Relaxed structures: Fd-3m MgSc2S4(110) on Pm-3m SrTiO3(110)

1 cell of MgSc2S4(110) on 4 of SrTiO3(110), with [1-10] along [001]; the film is strained by +3.8% and +3.8% in the plane and −2.7% along its normal. The learned potential PET-MAD placed the film on the substrate, for up to three pairs of terminations. DFT then relaxed up to 6 Å on each side of the interface, with the rest of the substrate held and the rest of the film rigid, and the same atoms of each slab alone.

The interface (10 Mg, 84 O, 40 S, 20 Sc, 28 Sr and 28 Ti atoms), relaxed in r2SCAN+rVV10:
210
Lattice="7.804 0 0 0 11.0365 0 0 0 51.2" pbc="T T F"
O 1.954 4.438 6.598
O 5.856 4.438 6.598
O 1.954 9.956 6.598
O 5.856 9.956 6.598
O 0.002 2.602 7.503
O 3.904 2.602 7.503
O 0.002 8.12 7.503
O 3.904 8.12 7.503
Ti 1.952 3.034 7.626
Ti 5.854 3.034 7.626
Ti 1.952 8.552 7.626
Ti 5.854 8.552 7.626
Sr 0.002 0.075 7.68
Sr 3.904 0.075 7.68
Sr 0.002 5.593 7.68
Sr 3.904 5.593 7.68
O 1.952 1.203 8.916
O 5.854 1.203 8.916
O 1.952 6.721 8.916
O 5.854 6.721 8.916
O 1.951 3.964 9.177
O 5.853 3.964 9.177
O 1.951 9.482 9.177
O 5.853 9.482 9.177
Ti 1.953 0.065 10.404
Ti 5.855 0.065 10.404
Sr 0.001 2.793 10.45
Sr 3.903 2.793 10.45
O 0 5.502 10.412
O 3.902 5.502 10.412
Ti 1.953 5.583 10.404
Ti 5.855 5.583 10.404
Sr 0.001 8.312 10.45
Sr 3.903 8.312 10.45
O 0 11.02 10.412
O 3.902 11.02 10.412
O 1.951 1.38 11.796
O 5.853 1.38 11.796
O 1.951 4.139 11.796
O 5.853 4.139 11.796
O 1.951 6.898 11.796
O 5.853 6.898 11.796
O 1.951 9.657 11.796
O 5.853 9.657 11.796
Sr 0 0 13.176
Sr 3.902 0 13.176
O 0 2.759 13.176
Ti 1.951 2.759 13.176
O 3.902 2.759 13.176
Ti 5.853 2.759 13.176
Sr 0 5.518 13.176
Sr 3.902 5.518 13.176
O 0 8.277 13.176
Ti 1.951 8.277 13.176
O 3.902 8.277 13.176
Ti 5.853 8.277 13.176
O 1.951 1.38 14.556
O 5.853 1.38 14.556
O 1.951 4.139 14.556
O 5.853 4.139 14.556
O 1.951 6.898 14.556
O 5.853 6.898 14.556
O 1.951 9.657 14.556
O 5.853 9.657 14.556
O 0 0 15.935
Ti 1.951 0 15.935
O 3.902 0 15.935
Ti 5.853 0 15.935
Sr 0 2.759 15.935
Sr 3.902 2.759 15.935
O 0 5.518 15.935
Ti 1.951 5.518 15.935
O 3.902 5.518 15.935
Ti 5.853 5.518 15.935
Sr 0 8.277 15.935
Sr 3.902 8.277 15.935
O 1.951 1.38 17.315
O 5.853 1.38 17.315
O 1.951 4.139 17.315
O 5.853 4.139 17.315
O 1.951 6.898 17.315
O 5.853 6.898 17.315
O 1.951 9.657 17.315
O 5.853 9.657 17.315
Sr 0 0 18.694
Sr 3.902 0 18.694
O 0 2.759 18.694
Ti 1.951 2.759 18.694
O 3.902 2.759 18.694
Ti 5.853 2.759 18.694
Sr 0 5.518 18.694
Sr 3.902 5.518 18.694
O 0 8.277 18.694
Ti 1.951 8.277 18.694
O 3.902 8.277 18.694
Ti 5.853 8.277 18.694
O 1.951 4.213 19.936
O 1.952 9.701 20.021
O 5.87 9.716 19.999
O 5.862 1.415 20.143
O 5.853 4.116 20.094
O 1.955 6.936 20.106
O 5.849 6.925 20.12
O 1.958 1.451 20.181
O 0.014 0.018 21.442
Sr 3.904 2.736 21.382
Sr 7.772 2.746 21.379
Ti 1.947 5.527 21.395
O 3.907 5.477 21.418
O 7.799 5.492 21.41
Sr 0.018 8.284 21.444
Sr 3.867 8.284 21.45
O 3.925 11.033 21.416
Ti 5.797 11.011 21.44
Ti 5.849 5.555 21.464
Ti 1.894 11.018 21.53
O 1.946 3.882 22.511
O 5.863 9.45 22.579
O 1.95 9.415 22.655
O 1.951 6.65 22.91
O 5.848 6.742 22.929
O 5.876 4.146 22.951
O 1.997 1.112 23.089
O 5.845 1.147 23.081
O 0.029 2.746 24.048
Ti 1.919 2.804 24.012
Sr 0.036 5.563 23.993
Sr 3.861 5.558 23.992
Ti 5.818 2.65 24.134
O 3.903 2.789 24.068
Ti 5.851 8.521 24.126
O 3.921 8.107 24.226
O 7.779 8.094 24.233
Ti 1.944 8.474 24.269
Sr 3.9 0.159 24.81
Sr 7.778 0.179 24.841
O 1.948 4.456 25.032
O 5.848 9.852 25.248
O 1.938 9.86 25.304
O 5.88 2.255 25.921
S 1.965 1.778 26.463
S 1.962 6.975 26.602
Sc 1.962 4.224 26.881
Mg 5.867 2.905 27.758
Mg 1.959 0.022 28.148
S 3.996 9.718 28.079
S 7.724 9.72 28.076
S 3.988 4.636 28.257
S 7.743 4.636 28.261
Sc 0.216 7.276 28.385
Sc 3.706 7.274 28.385
Sc 5.861 9.981 29.749
S 5.864 7.331 29.79
S 5.863 1.559 29.925
S 1.961 1.79 30.034
Sc 1.961 4.343 30.11
S 1.961 7.016 30.125
Sc 3.929 1.627 31.743
Sc 7.797 1.626 31.742
Mg 5.862 5.771 31.72
S 4.047 10.09 31.744
S 7.677 10.088 31.743
S 0.099 4.277 31.808
S 3.821 4.278 31.809
Mg 1.961 8.764 31.909
S 5.864 1.531 33.498
S 1.96 1.789 33.502
Sc 1.959 4.421 33.59
Sc 5.862 9.937 33.586
S 1.962 7.05 33.678
S 5.861 7.307 33.674
Mg 1.963 0.23 35.416
Mg 5.864 3.086 35.417
S 0.112 4.557 35.418
S 3.807 4.552 35.417
Sc 0.008 7.182 35.417
Sc 3.914 7.176 35.418
S 4.017 9.8 35.416
S 7.707 9.804 35.416
Sc 1.96 4.419 37.243
S 1.962 7.05 37.156
S 5.862 7.307 37.16
Sc 5.861 9.939 37.248
S 5.864 1.531 37.335
S 1.959 1.788 37.332
Sc 0.013 1.657 39.076
Sc 3.91 1.664 39.075
S 0.115 4.282 39.074
S 3.805 4.286 39.074
Mg 5.864 5.749 39.074
Mg 1.962 8.605 39.075
S 4.014 10.075 39.075
S 7.709 10.07 39.075
S 5.861 1.496 40.824
S 1.96 1.773 40.817
Sc 1.959 4.312 40.827
S 1.962 6.962 40.845
S 5.862 7.235 41.147
Sc 5.862 9.885 41.064
Mg 5.865 3.365 42.256
Sc 0.234 7.31 42.598
Sc 3.688 7.303 42.599
S 0.064 4.622 42.674
S 3.855 4.613 42.675
S 3.927 9.735 42.706
S 7.797 9.742 42.704
Mg 1.961 0.257 42.948
Sc 1.958 4.276 44.246
S 1.959 6.864 44.408
S 1.951 1.988 44.651

The strained slab of Fd-3m MgSc2S4(110) alone (10 Mg, 40 S and 20 Sc atoms), relaxed in r2SCAN+rVV10:
70
Lattice="7.804 0 0 0 11.0365 0 0 0 32" pbc="T T F"
S 1.955 2.052 6.769
S 1.959 6.929 7.029
Sc 1.958 4.328 7.204
Mg 1.958 0.319 8.473
S 3.923 9.782 8.686
S 7.797 9.783 8.686
S 0.076 4.668 8.79
S 3.841 4.666 8.79
Sc 0.26 7.347 8.837
Sc 3.659 7.346 8.837
Mg 5.861 3.438 9.222
S 5.861 7.283 10.243
Sc 5.86 9.925 10.276
S 5.86 1.519 10.591
S 1.959 1.801 10.615
Sc 1.958 4.364 10.642
S 1.959 7.052 10.631
Sc 0.017 1.62 12.347
Sc 3.901 1.622 12.348
Mg 5.86 5.851 12.306
S 4.058 10.089 12.325
S 7.662 10.088 12.325
S 0.081 4.3 12.361
S 3.835 4.301 12.362
Mg 1.959 8.769 12.422
S 5.862 1.559 14.077
S 1.958 1.817 14.081
Sc 1.957 4.449 14.168
Sc 5.86 9.964 14.164
S 1.96 7.077 14.256
S 5.859 7.334 14.253
Mg 1.96 0.258 15.995
Mg 5.861 3.114 15.995
S 0.11 4.585 15.996
S 3.805 4.579 15.996
Sc 0.006 7.21 15.996
Sc 3.912 7.203 15.996
S 4.015 9.828 15.995
S 7.705 9.832 15.995
S 1.96 7.077 17.734
S 5.86 7.335 17.739
Sc 1.958 4.446 17.822
Sc 5.859 9.967 17.826
S 5.862 1.559 17.914
S 1.957 1.816 17.91
Sc 0.01 1.685 19.654
Sc 3.908 1.692 19.653
S 0.113 4.309 19.653
S 3.803 4.314 19.653
Mg 5.862 5.776 19.653
Mg 1.96 8.632 19.653
S 4.011 10.103 19.654
S 7.707 10.098 19.654
S 5.859 1.524 21.403
S 1.958 1.801 21.396
Sc 1.957 4.34 21.405
S 1.96 6.99 21.424
Sc 5.86 9.912 21.642
S 5.86 7.263 21.726
Mg 5.863 3.393 22.835
Sc 0.232 7.338 23.177
Sc 3.686 7.331 23.177
S 0.061 4.649 23.253
S 3.853 4.641 23.253
S 3.925 9.762 23.284
S 7.795 9.77 23.283
Mg 1.959 0.284 23.526
Sc 1.956 4.303 24.825
S 1.956 6.892 24.987
S 1.949 2.016 25.23
